Relaxed surfaces of NiSbReO7 (P-3)

Miller indices refer to the conventional cell with roughly a = 5.2 Å, c = 11.1 Å. A slab's termination, or an adsorbate's site, needn't be the most stable one. Unless it was free, the lattice is the bulk crystal's, which may come from another functional.

A (0001) slab (2 Ni, 14 O, 2 Re and 2 Sb atoms), relaxed in r2SCAN+rVV10+U:
20
Lattice="5.1702 0 0 -2.5851 4.4776 0 0 0 25.9574" pbc="T T F"
O 0 2.985 7.289
Re 0 2.985 8.98
O -0.653 1.474 9.554
O 1.635 3.175 9.554
O -0.982 4.306 9.554
Ni 0 0 10.789
O 0.903 1.581 11.91
O -1.667 2.905 11.91
O 0.764 4.469 11.91
Sb 2.585 1.493 12.949
Sb 0 2.985 13.008
O 1.821 0.008 14.047
O 4.253 1.573 14.047
O 1.682 2.896 14.047
Ni 0 0 15.168
O 3.567 0.172 16.404
O 0.95 1.302 16.404
O 3.238 3.003 16.404
Re 2.585 1.493 16.978
O 2.585 1.493 18.669

A (0001) slab (4 Ni, 28 O, 4 Re and 4 Sb atoms), relaxed in r2SCAN+rVV10+U with the first 22 atoms held:
40
Lattice="5.1702 0 0 -2.5851 4.4776 0 0 0 37.3878" pbc="T T F"
Sb 2.585 1.493 12.954
Sb 0 2.985 13.003
O 1.822 0.005 14.047
O 4.255 1.575 14.047
O 1.679 2.897 14.047
Ni 0 0 15.164
O 3.581 0.196 16.405
O 0.964 1.279 16.405
O 3.21 3.003 16.405
Re 2.585 1.493 16.995
O 2.585 1.493 18.697
O 0 2.985 18.69
Re 0 2.985 20.392
O -0.625 1.474 20.983
O 1.621 3.199 20.983
O -0.996 4.282 20.983
Ni 0 0 22.224
O 0.906 1.581 23.34
O -1.669 2.902 23.34
O 0.763 4.472 23.34
Sb 2.585 1.493 24.385
Sb 0 2.985 24.433
O 0 2.985 7.287
Re 0 2.985 8.978
O -0.653 1.474 9.552
O 1.635 3.175 9.552
O -0.982 4.306 9.552
Ni 0 0 10.787
O 0.905 1.58 11.91
O -1.669 2.904 11.91
O 0.764 4.471 11.91
O 1.821 0.006 25.477
O 4.254 1.574 25.477
O 1.68 2.898 25.477
Ni 0 0 26.6
O 3.567 0.172 27.836
O 0.95 1.303 27.836
O 3.238 3.003 27.836
Re 2.585 1.493 28.41
O 2.585 1.493 30.101
